Relaxed structures from a DFT study of an adlayer of NH3 on N/Ti-terminated TiN(100)

They can include metastable forms and reference structures, such as a clean host or a free molecule. Learned potentials proposed many of the starting structures, and made any amorphous part.

A slab (H18N54Ti48), relaxed in rev-vdW-DF2 with the first 48 atoms held:
120
Lattice="10.7848 0 0 -4.148 9.9552 0 0 0 22.5" pbc="T T F"
N 0.01 0 6
Ti 2.084 0.415 6
N 4.158 0.83 6
Ti 6.232 1.244 6
N 8.306 1.659 6
Ti -0.405 2.074 6
N 1.669 2.489 6
Ti 3.743 2.904 6
N 5.817 3.318 6
Ti 7.891 3.733 6
N -0.82 4.148 6
Ti 1.254 4.563 6
N 3.328 4.978 6
Ti 5.402 5.392 6
N 7.476 5.807 6
Ti -1.234 6.222 6
N 0.84 6.637 6
Ti 2.914 7.052 6
N 4.988 7.466 6
Ti 7.062 7.881 6
N -1.649 8.296 6
Ti 0.425 8.711 6
N 2.499 9.126 6
Ti 4.573 9.54 6
Ti 0.01 0 8.115
N 2.084 0.415 8.115
Ti 4.158 0.83 8.115
N 6.232 1.244 8.115
Ti 8.306 1.659 8.115
N -0.405 2.074 8.115
Ti 1.669 2.489 8.115
N 3.743 2.904 8.115
Ti 5.817 3.318 8.115
N 7.891 3.733 8.115
Ti -0.82 4.148 8.115
N 1.254 4.563 8.115
Ti 3.328 4.978 8.115
N 5.402 5.392 8.115
Ti 7.476 5.807 8.115
N -1.234 6.222 8.115
Ti 0.84 6.637 8.115
N 2.914 7.052 8.115
Ti 4.988 7.466 8.115
N 7.062 7.881 8.115
Ti -1.649 8.296 8.115
N 0.425 8.711 8.115
Ti 2.499 9.126 8.115
N 4.573 9.54 8.115
N 0.01 0 10.238
Ti 2.08 0.408 10.229
N 4.162 0.827 10.244
Ti 6.249 1.27 10.231
N 8.309 1.657 10.239
Ti -0.41 2.068 10.229
N 1.669 2.489 10.243
Ti 3.749 2.91 10.229
N 5.814 3.32 10.239
Ti 7.874 3.708 10.232
N -0.823 4.15 10.245
Ti 1.258 4.57 10.229
N 3.328 4.978 10.238
Ti 5.399 5.385 10.229
N 7.48 5.805 10.245
Ti -1.218 6.247 10.232
N 0.842 6.635 10.239
Ti 2.908 7.046 10.229
N 4.988 7.466 10.243
Ti 7.067 7.887 10.229
N -1.652 8.298 10.239
Ti 0.408 8.685 10.231
N 2.495 9.128 10.245
Ti 4.577 9.547 10.229
Ti 0.01 0 12.223
Ti 4.162 0.826 12.228
Ti -0.823 4.149 12.229
Ti 3.328 4.978 12.221
Ti 7.48 5.806 12.229
Ti 2.495 9.129 12.228
Ti 8.304 1.66 12.318
Ti 1.67 2.49 12.316
Ti 5.819 3.317 12.316
Ti 0.838 6.638 12.316
Ti 4.987 7.465 12.316
Ti -1.648 8.296 12.318
N 2.084 0.417 12.366
N 6.225 1.234 12.378
N -0.403 2.075 12.368
N 3.741 2.902 12.369
N 7.899 3.744 12.38
N 1.254 4.561 12.371
N 5.402 5.394 12.371
N -1.242 6.211 12.38
N 2.915 7.053 12.369
N 7.059 7.881 12.368
N 0.432 8.722 12.378
N 4.572 9.538 12.367
N 8.406 1.577 14.617
N 1.663 2.454 14.627
N 5.721 3.368 14.616
N 0.934 6.589 14.616
N 4.995 7.501 14.627
N -1.751 8.379 14.617
H 9.226 1.012 14.875
H 4.891 3.903 14.9
H 1.764 6.053 14.902
H -2.572 8.943 14.874
H 7.586 1.121 15.039
H 1.014 1.736 14.979
H 2.593 2.235 15.006
H 5.626 2.428 15.025
H 1.37 3.354 15.028
H 6.538 3.824 15.043
H 0.117 6.132 15.042
H 5.307 6.607 15.027
H 1.028 7.529 15.024
H 4.061 7.701 15.007
H 5.63 8.232 14.979
H -0.932 8.835 15.04
H 8.525 2.498 15.056
H -1.871 7.457 15.057

A slab (H24N56Ti48), relaxed in rev-vdW-DF2 with the first 48 atoms held:
128
Lattice="10.7848 0 0 -4.148 9.9552 0 0 0 22.5" pbc="T T F"
N 0.01 0 6
Ti 2.084 0.415 6
N 4.158 0.83 6
Ti 6.232 1.244 6
N 8.306 1.659 6
Ti -0.405 2.074 6
N 1.669 2.489 6
Ti 3.743 2.904 6
N 5.817 3.318 6
Ti 7.891 3.733 6
N -0.82 4.148 6
Ti 1.254 4.563 6
N 3.328 4.978 6
Ti 5.402 5.392 6
N 7.476 5.807 6
Ti -1.234 6.222 6
N 0.84 6.637 6
Ti 2.914 7.052 6
N 4.988 7.466 6
Ti 7.062 7.881 6
N -1.649 8.296 6
Ti 0.425 8.711 6
N 2.499 9.126 6
Ti 4.573 9.54 6
Ti 0.01 0 8.115
N 2.084 0.415 8.115
Ti 4.158 0.83 8.115
N 6.232 1.244 8.115
Ti 8.306 1.659 8.115
N -0.405 2.074 8.115
Ti 1.669 2.489 8.115
N 3.743 2.904 8.115
Ti 5.817 3.318 8.115
N 7.891 3.733 8.115
Ti -0.82 4.148 8.115
N 1.254 4.563 8.115
Ti 3.328 4.978 8.115
N 5.402 5.392 8.115
Ti 7.476 5.807 8.115
N -1.234 6.222 8.115
Ti 0.84 6.637 8.115
N 2.914 7.052 8.115
Ti 4.988 7.466 8.115
N 7.062 7.881 8.115
Ti -1.649 8.296 8.115
N 0.425 8.711 8.115
Ti 2.499 9.126 8.115
N 4.573 9.54 8.115
N 0.006 0.003 10.236
Ti 2.084 0.415 10.222
N 4.162 0.827 10.236
Ti 6.247 1.248 10.239
N 8.309 1.657 10.242
Ti -0.407 2.09 10.239
N 1.668 2.489 10.243
Ti 3.743 2.904 10.222
N 5.818 3.317 10.243
Ti 7.892 3.718 10.238
N -0.823 4.15 10.242
Ti 1.24 4.558 10.238
N 3.324 4.98 10.236
Ti 5.402 5.392 10.222
N 7.481 5.804 10.236
Ti -1.219 6.226 10.239
N 0.843 6.635 10.242
Ti 2.911 7.067 10.239
N 4.986 7.467 10.243
Ti 7.061 7.881 10.222
N -1.648 8.295 10.243
Ti 0.426 8.695 10.238
N 2.495 9.128 10.242
Ti 4.558 9.536 10.238
Ti 0.008 0.002 12.215
Ti 4.16 0.828 12.215
Ti 3.326 4.98 12.215
Ti 7.479 5.806 12.215
Ti 8.294 1.672 12.303
Ti 1.677 2.481 12.316
Ti 5.806 3.323 12.316
Ti -0.804 4.142 12.303
Ti 0.828 6.649 12.303
Ti 4.996 7.458 12.316
Ti -1.66 8.301 12.316
Ti 2.515 9.12 12.303
N 2.084 0.415 12.357
N 6.222 1.246 12.373
N -0.4 2.066 12.373
N 3.743 2.904 12.357
N 7.883 3.74 12.368
N 1.263 4.558 12.368
N 5.402 5.393 12.357
N -1.244 6.224 12.373
N 2.919 7.044 12.373
N 7.062 7.881 12.357
N 0.417 8.717 12.368
N 4.582 9.536 12.368
H 8.401 0.347 14.566
N 8.517 1.365 14.639
N 1.85 2.382 14.639
N 5.646 3.444 14.639
H 8.714 3.735 14.562
N -1.175 4.231 14.64
H 0.931 5.325 14.564
N 1.049 6.342 14.639
N 5.17 7.361 14.638
N -1.823 8.42 14.639
H 1.25 8.71 14.563
N 2.145 9.208 14.64
H 2.686 1.814 14.842
H 4.806 4.008 14.839
H 6 6.784 14.841
H -2.654 8.996 14.839
H 6.06 0.221 14.892
H 9.5 1.523 14.893
H -1.406 5.2 14.893
H 2.032 6.498 14.895
H 1.063 1.912 15.109
H 5.501 2.538 15.108
H 1.997 3.286 15.11
H 6.427 3.917 15.115
H 4.379 6.901 15.113
H -1.983 7.514 15.103
H 5.329 8.265 15.107
H -1.036 8.879 15.12
H 7.934 1.699 15.418
H -0.647 3.82 15.421
H 0.466 6.676 15.418
H 2.675 8.799 15.42

A slab (H24N56Ti48), relaxed in rev-vdW-DF2 with the first 48 atoms held:
128
Lattice="10.7848 0 0 -4.148 9.9552 0 0 0 22.5" pbc="T T F"
N 0.01 0 6
Ti 2.084 0.415 6
N 4.158 0.83 6
Ti 6.232 1.244 6
N 8.306 1.659 6
Ti -0.405 2.074 6
N 1.669 2.489 6
Ti 3.743 2.904 6
N 5.817 3.318 6
Ti 7.891 3.733 6
N -0.82 4.148 6
Ti 1.254 4.563 6
N 3.328 4.978 6
Ti 5.402 5.392 6
N 7.476 5.807 6
Ti -1.234 6.222 6
N 0.84 6.637 6
Ti 2.914 7.052 6
N 4.988 7.466 6
Ti 7.062 7.881 6
N -1.649 8.296 6
Ti 0.425 8.711 6
N 2.499 9.126 6
Ti 4.573 9.54 6
Ti 0.01 0 8.115
N 2.084 0.415 8.115
Ti 4.158 0.83 8.115
N 6.232 1.244 8.115
Ti 8.306 1.659 8.115
N -0.405 2.074 8.115
Ti 1.669 2.489 8.115
N 3.743 2.904 8.115
Ti 5.817 3.318 8.115
N 7.891 3.733 8.115
Ti -0.82 4.148 8.115
N 1.254 4.563 8.115
Ti 3.328 4.978 8.115
N 5.402 5.392 8.115
Ti 7.476 5.807 8.115
N -1.234 6.222 8.115
Ti 0.84 6.637 8.115
N 2.914 7.052 8.115
Ti 4.988 7.466 8.115
N 7.062 7.881 8.115
Ti -1.649 8.296 8.115
N 0.425 8.711 8.115
Ti 2.499 9.126 8.115
N 4.573 9.54 8.115
N 0.012 0.007 10.243
Ti 2.084 0.435 10.238
N 4.158 0.827 10.245
Ti 6.227 1.263 10.238
N 8.307 1.657 10.249
N 1.668 2.491 10.243
Ti 3.746 2.883 10.239
N 5.818 3.321 10.242
Ti 7.896 3.716 10.239
N -0.822 4.142 10.244
Ti 1.238 4.553 10.239
N 3.325 4.971 10.237
Ti 5.404 5.387 10.222
N 7.48 5.807 10.237
Ti -1.214 6.205 10.223
N 0.844 6.637 10.239
Ti 2.915 7.051 10.222
N 4.984 7.466 10.238
Ti 7.04 7.892 10.224
N -1.652 8.295 10.236
Ti 0.425 8.717 10.222
N 2.502 9.132 10.235
Ti 4.585 9.547 10.236
Ti -0.405 2.079 10.255
Ti 3.324 4.981 12.216
Ti 7.474 5.815 12.215
Ti -1.647 8.287 12.213
Ti 2.506 9.12 12.215
Ti 4.166 0.825 12.316
Ti 8.297 1.671 12.314
Ti 1.682 2.482 12.31
Ti 5.81 3.321 12.315
Ti -0.808 4.158 12.31
Ti 0.842 6.642 12.311
Ti 4.986 7.46 12.31
Ti 6.632 9.946 12.284
N 2.09 0.4 12.372
N 6.235 1.235 12.374
N -0.406 2.072 12.381
N 3.743 2.911 12.377
N 7.884 3.746 12.37
N 1.262 4.57 12.374
N 5.399 5.396 12.355
N -1.242 6.235 12.356
N 2.914 7.051 12.357
N 7.069 7.873 12.364
N 0.428 8.707 12.35
N 4.568 9.533 12.364
H 1.388 0.103 14.5
N 4.281 0.59 14.642
N 8.376 1.321 14.65
N 1.561 2.657 14.619
N 5.749 3.514 14.626
N -1.183 4.408 14.633
N 0.917 6.814 14.63
N 4.887 7.333 14.626
H 9.263 0.798 14.684
H 8.722 3.89 14.726
H -1.439 5.406 14.651
H -3.578 8.656 14.715
N -3.69 9.679 14.727
H 5.242 0.258 14.82
H 7.63 0.635 14.841
H 0.569 2.498 14.828
H 1.764 3.648 14.801
H 1.577 7.577 14.839
H 4.774 3.701 14.903
H 6.293 4.339 14.913
H 4.163 6.639 14.856
H -0.488 9.791 14.97
H 1.27 5.984 15.127
H 5.758 7.007 15.071
H 0.019 7.08 15.061
H 4.608 8.211 15.083
H 6.082 2.72 15.187
H 4.131 1.395 15.266
H 2.119 2.106 15.279
H 8.377 1.982 15.437
H -0.611 4.221 15.465
H 0.223 0 15.688

A slab (H24N56Ti48), relaxed in rev-vdW-DF2 with the first 48 atoms held:
128
Lattice="10.7848 0 0 -4.148 9.9552 0 0 0 22.5" pbc="T T F"
N 0.01 0 6
Ti 2.084 0.415 6
N 4.158 0.83 6
Ti 6.232 1.244 6
N 8.306 1.659 6
Ti -0.405 2.074 6
N 1.669 2.489 6
Ti 3.743 2.904 6
N 5.817 3.318 6
Ti 7.891 3.733 6
N -0.82 4.148 6
Ti 1.254 4.563 6
N 3.328 4.978 6
Ti 5.402 5.392 6
N 7.476 5.807 6
Ti -1.234 6.222 6
N 0.84 6.637 6
Ti 2.914 7.052 6
N 4.988 7.466 6
Ti 7.062 7.881 6
N -1.649 8.296 6
Ti 0.425 8.711 6
N 2.499 9.126 6
Ti 4.573 9.54 6
Ti 0.01 0 8.115
N 2.084 0.415 8.115
Ti 4.158 0.83 8.115
N 6.232 1.244 8.115
Ti 8.306 1.659 8.115
N -0.405 2.074 8.115
Ti 1.669 2.489 8.115
N 3.743 2.904 8.115
Ti 5.817 3.318 8.115
N 7.891 3.733 8.115
Ti -0.82 4.148 8.115
N 1.254 4.563 8.115
Ti 3.328 4.978 8.115
N 5.402 5.392 8.115
Ti 7.476 5.807 8.115
N -1.234 6.222 8.115
Ti 0.84 6.637 8.115
N 2.914 7.052 8.115
Ti 4.988 7.466 8.115
N 7.062 7.881 8.115
Ti -1.649 8.296 8.115
N 0.425 8.711 8.115
Ti 2.499 9.126 8.115
N 4.573 9.54 8.115
Ti 2.102 0.416 10.239
N 4.161 0.83 10.245
Ti 6.231 1.241 10.224
N 8.307 1.659 10.239
Ti -0.402 2.075 10.224
N 1.667 2.488 10.245
Ti 3.725 2.899 10.239
N 5.813 3.321 10.233
Ti 7.894 3.735 10.224
N -0.816 4.154 10.237
Ti 1.267 4.569 10.236
N 3.33 4.976 10.242
Ti 5.399 5.411 10.239
N 7.477 5.804 10.245
Ti -1.236 6.24 10.237
N 0.838 6.638 10.242
Ti 2.913 7.038 10.236
N 4.988 7.469 10.245
Ti 7.068 7.864 10.239
N -1.652 8.298 10.24
Ti 0.407 8.705 10.237
N 2.495 9.12 10.237
Ti 4.573 9.537 10.224
N -4.133 9.952 10.236
Ti 0.009 0.001 12.214
Ti 5.826 3.312 12.207
Ti -0.821 4.146 12.217
Ti 2.5 9.127 12.217
Ti 4.156 0.829 12.313
Ti 8.307 1.658 12.313
Ti 1.668 2.489 12.314
Ti 3.318 4.985 12.288
Ti 7.476 5.809 12.312
Ti 0.832 6.642 12.312
Ti 4.987 7.467 12.314
Ti -1.641 8.292 12.313
N 2.074 0.419 12.371
N 6.238 1.245 12.357
N -0.409 2.073 12.356
N 3.754 2.903 12.373
N 7.893 3.727 12.357
N 1.247 4.56 12.366
N 5.407 5.382 12.373
N -1.234 6.213 12.374
N 2.914 7.059 12.366
N 7.054 7.888 12.371
N 0.434 8.714 12.373
N 4.572 9.544 12.356
N 4.455 0.822 14.648
N 8.367 1.609 14.637
N 1.365 2.514 14.648
H 3.765 3.69 14.591
H 4.682 5.052 14.613
N 0.973 6.551 14.603
N 4.861 7.732 14.646
N -1.883 8.432 14.605
N 3.715 4.712 14.691
N 7.601 5.499 14.659
H 1.823 5.989 14.732
H 5.116 1.585 14.85
H 0.803 3.358 14.838
H 7.168 4.576 14.803
H -2.806 8.016 14.771
H -1.985 9.436 14.79
H 0.815 9.901 14.846
H 9.181 1.055 14.947
H 0.756 1.712 14.86
H -2.178 5.371 14.853
H 3.87 7.935 14.85
H 5.38 8.595 14.86
H 7.536 1.165 15.052
H 8.463 2.538 15.07
H 0.203 6.06 15.079
H 1.124 7.452 15.077
H 3.704 0.894 15.349
H 5.166 7.032 15.335
H -1.227 8.043 15.293
H 2.117 2.499 15.35
H 7.232 6.111 15.4
H 3.373 4.928 15.636

A slab (H24N56Ti48), relaxed in rev-vdW-DF2 with the first 48 atoms held:
128
Lattice="10.7848 0 0 -4.148 9.9552 0 0 0 22.5" pbc="T T F"
N 0.01 0 6
Ti 2.084 0.415 6
N 4.158 0.83 6
Ti 6.232 1.244 6
N 8.306 1.659 6
Ti -0.405 2.074 6
N 1.669 2.489 6
Ti 3.743 2.904 6
N 5.817 3.318 6
Ti 7.891 3.733 6
N -0.82 4.148 6
Ti 1.254 4.563 6
N 3.328 4.978 6
Ti 5.402 5.392 6
N 7.476 5.807 6
Ti -1.234 6.222 6
N 0.84 6.637 6
Ti 2.914 7.052 6
N 4.988 7.466 6
Ti 7.062 7.881 6
N -1.649 8.296 6
Ti 0.425 8.711 6
N 2.499 9.126 6
Ti 4.573 9.54 6
Ti 0.01 0 8.115
N 2.084 0.415 8.115
Ti 4.158 0.83 8.115
N 6.232 1.244 8.115
Ti 8.306 1.659 8.115
N -0.405 2.074 8.115
Ti 1.669 2.489 8.115
N 3.743 2.904 8.115
Ti 5.817 3.318 8.115
N 7.891 3.733 8.115
Ti -0.82 4.148 8.115
N 1.254 4.563 8.115
Ti 3.328 4.978 8.115
N 5.402 5.392 8.115
Ti 7.476 5.807 8.115
N -1.234 6.222 8.115
Ti 0.84 6.637 8.115
N 2.914 7.052 8.115
Ti 4.988 7.466 8.115
N 7.062 7.881 8.115
Ti -1.649 8.296 8.115
N 0.425 8.711 8.115
Ti 2.499 9.126 8.115
N 4.573 9.54 8.115
N 4.152 0.824 10.245
Ti 6.214 1.257 10.224
N 8.306 1.659 10.24
Ti -0.384 2.06 10.224
N 1.674 2.487 10.243
Ti 3.744 2.888 10.236
N 5.812 3.322 10.234
Ti 7.873 3.746 10.223
N -0.823 4.147 10.238
Ti 1.253 4.565 10.221
N 3.333 4.975 10.234
Ti 5.419 5.398 10.236
N 7.48 5.815 10.244
Ti -1.235 6.24 10.239
N 0.838 6.637 10.244
Ti 2.911 7.051 10.22
N 4.991 7.463 10.243
N -1.655 8.299 10.244
Ti 0.407 8.702 10.239
N 2.498 9.129 10.236
Ti 4.594 9.527 10.224
N -4.133 9.951 10.247
Ti 2.08 0.412 10.258
Ti 7.063 7.884 10.258
Ti 8.299 1.662 12.219
Ti -0.822 4.146 12.216
Ti 3.337 4.973 12.213
Ti 2.501 9.127 12.213
Ti 0.004 0.004 12.313
Ti 4.156 0.847 12.301
Ti 1.661 2.495 12.313
Ti 5.827 3.316 12.304
Ti 7.461 5.805 12.308
Ti 0.853 6.627 12.316
Ti 4.979 7.47 12.313
Ti -1.631 8.281 12.305
N 2.084 0.421 12.387
N 6.242 1.24 12.359
N -0.417 2.087 12.36
N 3.741 2.91 12.367
N 7.899 3.722 12.357
N 1.257 4.562 12.354
N 5.394 5.391 12.369
N -1.225 6.211 12.37
N 2.915 7.049 12.353
N 7.055 7.88 12.386
N 0.438 8.705 12.368
N 4.556 9.546 12.358
H 0.346 9.427 14.519
N 1.696 2.717 14.634
N 5.671 3.339 14.606
N 7.837 5.534 14.637
N 1.028 6.504 14.649
N 4.772 7.375 14.633
N -1.914 8.448 14.624
N 10.351 0.298 14.65
N 4.556 0.487 14.672
H -0.495 1.324 14.68
H 7.963 4.513 14.665
H -2.005 5.929 14.717
H -2.872 8.083 14.674
H -1.98 9.466 14.724
H 5.228 9.927 14.676
H 5.56 0.689 14.771
H 4.792 2.842 14.784
H 2.426 3.419 14.83
H 1.884 5.951 14.816
H 4.426 6.425 14.837
H 0.818 3.112 15.003
H 5.544 4.297 14.953
H 4.043 8.021 14.973
H 0.267 5.995 15.123
H 1.922 1.889 15.199
H 6.411 2.887 15.16
H 1.164 7.392 15.154
H 5.604 7.52 15.22
H -1.369 8.07 15.407
H 7.305 5.811 15.474
H -4.128 9.943 15.519
H 4.103 0.709 15.569

A slab (H36N60Ti48), relaxed in rev-vdW-DF2 with the first 48 atoms held:
144
Lattice="10.7848 0 0 -4.148 9.9552 0 0 0 22.5" pbc="T T F"
N 0.01 0 6
Ti 2.084 0.415 6
N 4.158 0.83 6
Ti 6.232 1.244 6
N 8.306 1.659 6
Ti -0.405 2.074 6
N 1.669 2.489 6
Ti 3.743 2.904 6
N 5.817 3.318 6
Ti 7.891 3.733 6
N -0.82 4.148 6
Ti 1.254 4.563 6
N 3.328 4.978 6
Ti 5.402 5.392 6
N 7.476 5.807 6
Ti -1.234 6.222 6
N 0.84 6.637 6
Ti 2.914 7.052 6
N 4.988 7.466 6
Ti 7.062 7.881 6
N -1.649 8.296 6
Ti 0.425 8.711 6
N 2.499 9.126 6
Ti 4.573 9.54 6
Ti 0.01 0 8.115
N 2.084 0.415 8.115
Ti 4.158 0.83 8.115
N 6.232 1.244 8.115
Ti 8.306 1.659 8.115
N -0.405 2.074 8.115
Ti 1.669 2.489 8.115
N 3.743 2.904 8.115
Ti 5.817 3.318 8.115
N 7.891 3.733 8.115
Ti -0.82 4.148 8.115
N 1.254 4.563 8.115
Ti 3.328 4.978 8.115
N 5.402 5.392 8.115
Ti 7.476 5.807 8.115
N -1.234 6.222 8.115
Ti 0.84 6.637 8.115
N 2.914 7.052 8.115
Ti 4.988 7.466 8.115
N 7.062 7.881 8.115
Ti -1.649 8.296 8.115
N 0.425 8.711 8.115
Ti 2.499 9.126 8.115
N 4.573 9.54 8.115
N 0.01 0 10.237
Ti 2.084 0.415 10.235
N 4.158 0.83 10.237
Ti 6.231 1.243 10.236
N 8.306 1.659 10.237
Ti -0.405 2.075 10.235
N 1.669 2.489 10.237
Ti 3.742 2.903 10.236
N 5.817 3.318 10.237
Ti 7.891 3.734 10.235
N -0.819 4.148 10.237
Ti 1.254 4.562 10.235
N 3.329 4.978 10.237
Ti 5.402 5.393 10.235
N 7.477 5.807 10.237
Ti -1.235 6.221 10.236
N 0.84 6.637 10.237
Ti 2.914 7.052 10.235
N 4.988 7.466 10.237
Ti 7.061 7.88 10.236
N -1.649 8.296 10.237
Ti 0.425 8.711 10.235
N 2.499 9.126 10.237
Ti 4.572 9.54 10.235
Ti 0.014 0.001 12.26
Ti 4.162 0.83 12.261
Ti 8.31 1.66 12.259
Ti 1.673 2.489 12.26
Ti 5.821 3.319 12.259
Ti -0.816 4.149 12.26
Ti 3.332 4.978 12.26
Ti 7.48 5.808 12.261
Ti 0.843 6.637 12.259
Ti 4.991 7.467 12.26
Ti -1.645 8.297 12.259
Ti 2.503 9.126 12.26
N 2.082 0.414 12.368
N 6.23 1.244 12.368
N -0.407 2.073 12.368
N 3.741 2.903 12.368
N 7.889 3.732 12.368
N 1.253 4.562 12.368
N 5.401 5.392 12.368
N -1.236 6.222 12.368
N 2.912 7.051 12.368
N 7.06 7.881 12.368
N 0.423 8.71 12.368
N 4.571 9.54 12.368
H 9.638 0.609 14.666
H 7.471 0.656 14.665
H 3.003 1.437 14.665
H 0.837 1.483 14.666
H 4.983 2.316 14.664
H 7.15 2.27 14.668
H 0.514 3.096 14.665
H 9.134 3.141 14.666
H 4.66 3.929 14.666
H 2.494 3.974 14.664
H -1.976 4.753 14.664
H 6.643 4.802 14.667
H 0.004 5.634 14.666
H 2.171 5.587 14.666
H 6.321 6.415 14.665
H 4.155 6.461 14.667
H -0.316 7.248 14.668
H -2.483 7.293 14.664
H 1.667 8.118 14.666
H 3.833 8.074 14.665
H -2.805 8.906 14.666
H 5.813 8.951 14.665
H 1.343 9.731 14.663
H -0.823 9.779 14.667
N 3.754 0.748 14.805
N 7.9 1.58 14.81
N 1.265 2.408 14.807
N 5.411 3.24 14.809
N -1.224 4.066 14.806
N 2.922 4.898 14.808
N 7.072 5.726 14.805
N 0.433 6.558 14.81
N 4.583 7.385 14.807
N -2.055 8.217 14.809
N 2.094 9.043 14.805
N 6.241 9.876 14.808
H 4.05 0.809 15.789
H 8.189 1.636 15.796
H 1.558 2.467 15.792
H 5.699 3.296 15.796
H -0.931 4.126 15.79
H 3.212 4.955 15.794
H 7.368 5.786 15.789
H 0.723 6.613 15.796
H 4.875 7.445 15.792
H -1.767 8.274 15.796
H 2.388 9.104 15.789
H 6.532 9.933 15.793
